Relaxed crystal structures

Cu3MnGa2Se6 (Fdd2), relaxed in r2SCAN:
{"group": "Fdd2", "cell": {"a": 7.912, "b": 23.808, "c": 11.204}, "sites": [["Cu", "8a", 0, 0, 0], ["Cu", "16b", 0.0024, 0.168, 0.4978], ["Mn", "8a", 0, 0, 0.4983], ["Ga", "16b", 0.0054, 0.3343, 0.4984], ["Se", "16b", 0.0008, 0.0821, 0.8719], ["Se", "16b", 0.0037, 0.4136, 0.8732], ["Se", "16b", 0.0064, 0.2506, 0.3766]]}

Mn6IrGa (Fm-3m), relaxed in r2SCAN:
{"group": "Fm-3m", "cell": {"a": 7.666}, "sites": [["Ga", "4a", 0, 0, 0], ["Ir", "4b", 0.5, 0.5, 0.5], ["Mn", "24d", 0, 0.25, 0.25]]}

Mn3PtGa2 (P-6m2), relaxed in r2SCAN:
{"group": "P-6m2", "cell": {"a": 4.346, "c": 5.394}, "sites": [["Mn", "2g", 0, 0, 0.2493], ["Mn", "1c", "1/3", "2/3", 0], ["Ga", "1e", "2/3", "1/3", 0], ["Ga", "1d", "1/3", "2/3", 0.5], ["Pt", "1f", "2/3", "1/3", 0.5]]}

Mn4GaGe (P-6m2), relaxed in r2SCAN:
{"group": "P-6m2", "cell": {"a": 4.331, "c": 5.337}, "sites": [["Mn", "2g", 0, 0, 0.2468], ["Mn", "1c", "1/3", "2/3", 0], ["Ga", "1e", "2/3", "1/3", 0], ["Ge", "1d", "1/3", "2/3", 0.5], ["Mn", "1f", "2/3", "1/3", 0.5]]}

Mn4GaSb (P-6m2), relaxed in r2SCAN:
{"group": "P-6m2", "cell": {"a": 4.48, "c": 5.513}, "sites": [["Mn", "2g", 0, 0, 0.2381], ["Mn", "1c", "1/3", "2/3", 0], ["Ga", "1e", "2/3", "1/3", 0], ["Sb", "1d", "1/3", "2/3", 0.5], ["Mn", "1f", "2/3", "1/3", 0.5]]}

Mn4ZnGa (P3m1), relaxed in r2SCAN:
{"group": "P3m1", "cell": {"a": 4.34, "c": 5.316}, "sites": [["Mn", "1a", 0, 0, 0], ["Mn", "1a", 0, 0, 0.496], ["Mn", "1b", "1/3", "2/3", 0.6703], ["Mn", "1c", "2/3", "1/3", 0.3285], ["Zn", "1b", "1/3", "2/3", 0.18], ["Ga", "1c", "2/3", "1/3", 0.8261]]}
